Relaxed point defects in Bi3SbTe6 (P21/m)

Each is one defect in a periodic cell, named by the atoms that it adds and removes. Nearby atoms may have rearranged, and its site needn't be the most stable one. Unless it was free, the lattice is the bulk crystal's, which may come from another functional.

One interstitial Pb atom (Bi18PbSb6Te36, charge +2), relaxed in r2SCAN+rVV10:
61
Lattice="13.0187 0 -0.0185 0 13.0211 0 -4.3224 0 12.6018" pbc="T T T"
Sb 10.686 1.185 0.259
Sb 10.645 5.538 0.262
Sb 10.67 9.849 0.258
Te 4.776 1.292 0.877
Te 4.707 5.435 0.942
Te 4.772 9.628 0.871
Te 12.241 3.332 1.484
Te 12.246 7.646 1.474
Te 12.243 11.984 1.506
Bi 6.954 7.557 1.727
Bi 7.098 11.961 1.676
Bi 6.988 3.332 1.756
Te 8.986 1.108 2.573
Te 9.029 5.465 2.609
Te 8.971 9.774 2.57
Pb 3.541 11.975 2.589
Te 1.804 1.375 3.318
Te 2.011 5.423 3.396
Te 1.816 9.59 3.438
Bi -0.952 1.148 4.335
Bi -0.834 5.448 4.285
Bi -0.979 9.78 4.359
Te 5.628 3.234 4.83
Te 5.633 7.567 4.831
Te 5.652 11.924 4.884
Bi 2.662 3.327 5.601
Bi 2.662 7.499 5.576
Bi 2.562 11.903 5.944
Te 9.081 5.373 6.214
Te 9.079 9.717 6.25
Te 9.087 1.044 6.251
Te -0.448 3.293 6.334
Te -0.453 7.592 6.332
Te -0.501 11.975 6.349
Bi 6.065 5.405 7.041
Bi 6.094 1.114 7.101
Bi 6.082 9.694 7.095
Te 3.086 1.126 7.849
Te 3.066 5.425 7.838
Te 3.066 9.687 7.84
Bi 9.571 3.24 8.243
Bi 9.576 7.501 8.24
Bi 9.525 11.877 8.266
Te 6.763 3.239 9.249
Te 6.758 7.557 9.233
Te 6.73 11.9 9.237
Te -0.224 3.266 9.931
Te -0.205 7.603 9.924
Te -0.197 11.941 9.918
Bi 1.816 1.121 10.817
Bi 1.815 9.775 10.819
Bi 1.794 5.423 10.871
Te -3.555 1.053 11.025
Te -3.495 5.396 11.01
Te -3.552 9.7 11.013
Te 3.994 3.265 11.644
Te 4.039 11.951 11.61
Te 3.996 7.585 11.653
Sb -2.016 11.857 12.089
Sb -1.888 3.184 12.243
Sb -1.847 7.507 12.24

One interstitial Pb atom (Bi18PbSb6Te36, charge +4), relaxed in r2SCAN+rVV10:
61
Lattice="13.0187 0 -0.0185 0 13.0211 0 -4.3224 0 12.6018" pbc="T T T"
Sb 10.675 5.513 0.104
Sb 10.573 1.321 0.236
Sb 10.235 9.873 0.303
Te 4.588 5.515 0.811
Pb 1.14 10.073 0.857
Te 4.739 1.328 1.009
Te 4.77 9.865 1.005
Te 12.27 3.373 1.418
Te 12.064 7.763 1.534
Bi 6.837 7.663 1.705
Te 11.892 11.97 1.651
Bi 7.165 3.469 1.765
Bi 6.849 12.033 1.842
Te 9.099 5.621 2.491
Te 8.987 1.276 2.619
Te 8.753 9.802 2.71
Te 1.984 0.982 3.421
Te 2.062 5.426 3.376
Te 2.052 9.761 3.688
Bi -0.78 5.318 4.241
Bi -0.825 1.023 4.356
Bi -0.853 9.734 4.456
Te 5.672 3.127 4.763
Te 5.658 7.544 4.824
Te 5.591 11.863 4.937
Bi 2.659 3.217 5.484
Bi 2.738 7.401 5.707
Bi 2.62 11.994 5.795
Te 9.151 5.089 6.002
Te 9.082 9.68 6.226
Te 9.085 0.849 6.253
Te -0.357 3.222 6.316
Te -0.407 7.469 6.332
Te -0.457 11.922 6.439
Bi 6.158 5.202 6.81
Bi 6.093 0.995 7.139
Bi 6.02 9.731 7.091
Te 3.215 5.288 7.814
Te 3.095 1.178 7.889
Bi 9.758 7.311 7.904
Te 3.057 9.704 7.874
Bi 9.626 3.057 8.167
Bi 9.48 11.752 8.345
Te 6.846 3.223 9.21
Te 6.665 11.883 9.274
Te 7.017 7.538 9.361
Te -0.218 3.343 9.945
Te -0.213 7.722 9.878
Te -0.165 12.064 9.96
Te 8.969 9.193 10.529
Bi 1.846 1.239 10.792
Bi 1.733 5.532 10.769
Te -3.539 5.289 10.886
Bi 1.842 9.867 10.889
Te -3.437 1.088 11.119
Te 4.101 3.383 11.63
Te 3.995 7.667 11.63
Te 3.937 12.048 11.758
Sb -1.896 7.276 12.097
Sb -1.937 3.319 12.261
Sb -1.425 12.514 12.422

One interstitial Pb atom (Bi18PbSb6Te36), relaxed in r2SCAN+rVV10:
61
Lattice="13.0187 0 -0.0185 0 13.0211 0 -4.3224 0 12.6018" pbc="T T T"
Sb 10.285 8.467 0.315
Sb 10.9 5.584 0.533
Sb 10.801 1.265 0.576
Te 4.582 5.252 0.877
Te 4.607 9.748 0.859
Te 4.762 1.016 0.993
Bi 6.708 7.489 1.646
Bi 7.012 3.198 1.727
Bi 6.918 11.818 1.676
Te 12.364 3.266 1.842
Te -0.41 7.536 1.849
Te -0.639 12.223 1.907
Te 8.869 9.49 2.542
Te 8.896 5.447 2.629
Te 8.884 1.003 2.692
Te 1.939 9.915 3.384
Te 2.135 1.243 3.545
Te 1.962 5.441 3.484
Bi -0.878 9.934 4.343
Bi -0.687 1.24 4.443
Bi -0.845 5.542 4.499
Te 5.612 7.662 4.74
Te 5.613 12.034 4.728
Te 5.616 3.519 4.755
Bi 2.632 7.719 5.54
Bi 2.658 12.031 5.622
Bi 2.664 3.387 5.7
Te 9.106 9.891 6.214
Te 9.179 1.228 6.299
Te 9.118 5.523 6.316
Te -0.393 7.774 6.398
Te -0.379 11.996 6.422
Te -0.337 3.41 6.53
Bi 6.047 1.317 6.831
Bi 6.026 9.847 6.898
Bi 6.034 5.564 7.083
Te 3.125 1.145 7.844
Te 3.084 9.827 7.779
Te 3.074 5.608 7.852
Bi 9.489 7.749 8.281
Bi 9.457 12.055 8.286
Bi 9.47 3.374 8.381
Te 6.558 12.115 8.937
Te 6.62 3.329 9.185
Te 6.678 7.768 9.238
Te -0.454 7.41 9.909
Te -0.414 12.077 9.939
Te -0.489 3.048 10.047
Bi 1.591 5.207 10.734
Bi 1.526 9.732 10.686
Bi 1.778 1.063 10.87
Te -3.717 1.044 11.15
Te -3.371 9.733 11.125
Te -3.602 5.311 11.229
Te 3.494 7.53 11.4
Te 3.767 11.792 11.534
Te 3.938 3.251 11.631
Pb 6.995 11.067 11.861
Sb -1.894 11.965 12.343
Sb -2.048 3.102 12.429
Sb -1.818 7.344 12.391

One interstitial Pb atom (Bi18PbSb6Te36, charge +1, atomic moments summing to 0.6 μB), relaxed in r2SCAN+rVV10:
61
Lattice="13.0187 0 -0.0185 0 13.0211 0 -4.3224 0 12.6018" pbc="T T T"
Sb 10.64 1.232 0.241
Sb 10.664 5.55 0.265
Sb 10.66 9.842 0.25
Te 4.864 1.344 0.932
Te 4.864 9.656 0.909
Te 4.761 5.481 0.992
Te 12.255 3.36 1.494
Te 12.29 7.668 1.486
Te 12.245 12.001 1.458
Bi 7.073 12 1.698
Bi 7.025 3.39 1.798
Bi 7.015 7.601 1.762
Pb 3.413 12.006 2.371
Te 9.018 1.151 2.593
Te 9.108 5.516 2.643
Te 9.014 9.839 2.592
Te 1.782 1.383 3.339
Te 2.057 5.404 3.434
Te 1.891 9.568 3.499
Bi -0.796 5.375 4.266
Bi -0.93 9.693 4.337
Bi -0.963 1.064 4.368
Te 5.613 3.171 4.808
Te 5.622 7.562 4.822
Te 5.601 11.895 4.815
Bi 2.668 3.274 5.644
Bi 2.667 7.455 5.658
Bi 2.577 11.86 5.817
Te 9.087 0.988 6.234
Te 9.085 5.339 6.185
Te 9.084 9.705 6.234
Te -0.447 3.236 6.345
Te -0.456 7.536 6.333
Te -0.476 11.894 6.361
Bi 6.082 5.364 6.993
Bi 6.073 1.044 7.076
Bi 6.079 9.699 7.053
Te 3.086 1.057 7.843
Te 3.075 9.723 7.826
Te 3.102 5.378 7.881
Bi 9.559 3.196 8.217
Bi 9.529 7.492 8.244
Bi 9.557 11.837 8.252
Te 6.742 3.224 9.2
Te 6.702 7.51 9.171
Te 6.77 11.879 9.252
Te -0.211 3.315 9.974
Te -0.205 7.652 9.95
Te -0.245 12.009 10.044
Bi 1.814 1.148 10.838
Bi 1.798 9.836 10.828
Bi 1.784 5.478 10.911
Te -3.611 9.541 10.921
Te -3.611 1.219 10.984
Te -3.493 5.41 11.01
Te 4.059 11.997 11.627
Te 4.025 3.325 11.669
Te 4.013 7.635 11.665
Sb -2.29 11.898 12.104
Sb -1.937 3.228 12.25
Sb -1.905 7.536 12.236

One interstitial Pb atom (Bi18PbSb6Te36, charge +3, atomic moments summing to 0.6 μB), relaxed in r2SCAN+rVV10:
61
Lattice="13.0187 0 -0.0185 0 13.0211 0 -4.3224 0 12.6018" pbc="T T T"
Sb 10.668 5.533 0.121
Sb 10.501 1.348 0.227
Sb 10.255 9.861 0.292
Te 4.62 5.506 0.842
Pb 1.126 10.196 0.884
Te 4.735 1.319 1.01
Te 4.765 9.865 0.982
Te 12.248 3.377 1.404
Te 12.104 7.754 1.528
Bi 6.828 7.665 1.71
Te 11.849 11.997 1.653
Bi 7.097 3.493 1.786
Bi 6.856 12.026 1.847
Te 9.08 5.62 2.503
Te 8.96 1.283 2.627
Te 8.771 9.79 2.7
Te 1.976 0.957 3.407
Te 2.062 5.411 3.382
Te 2.119 9.727 3.716
Bi -0.781 5.319 4.242
Bi -0.826 1.016 4.355
Bi -0.794 9.711 4.439
Te 5.678 3.081 4.778
Te 5.658 7.496 4.832
Te 5.62 11.848 4.909
Bi 2.685 3.192 5.475
Bi 2.718 7.387 5.725
Bi 2.656 11.967 5.786
Te 9.095 5.13 6.029
Te 9.109 0.853 6.249
Te 9.107 9.711 6.228
Te -0.362 3.217 6.314
Te -0.416 7.458 6.329
Te -0.431 11.906 6.423
Bi 6.121 5.23 6.934
Bi 6.124 0.965 7.119
Bi 6.058 9.675 7.082
Te 3.152 5.247 7.823
Te 3.115 1.154 7.892
Te 3.085 9.689 7.879
Bi 9.611 7.355 7.984
Bi 9.632 3.078 8.141
Bi 9.519 11.755 8.373
Te 6.86 3.16 9.226
Te 6.831 7.394 9.157
Te 6.707 11.829 9.29
Te -0.194 7.724 9.852
Te -0.135 12.077 9.924
Te -0.22 3.354 9.95
Te 9.155 9.294 10.591
Bi 1.861 1.247 10.793
Bi 1.716 5.538 10.797
Te -3.553 5.326 10.878
Bi 1.851 9.864 10.878
Te -3.425 1.115 11.12
Te 4.087 3.392 11.649
Te 3.995 7.669 11.627
Te 3.953 12.045 11.75
Sb -1.955 7.394 12.031
Sb -1.936 3.363 12.267
Sb -1.41 12.532 12.376
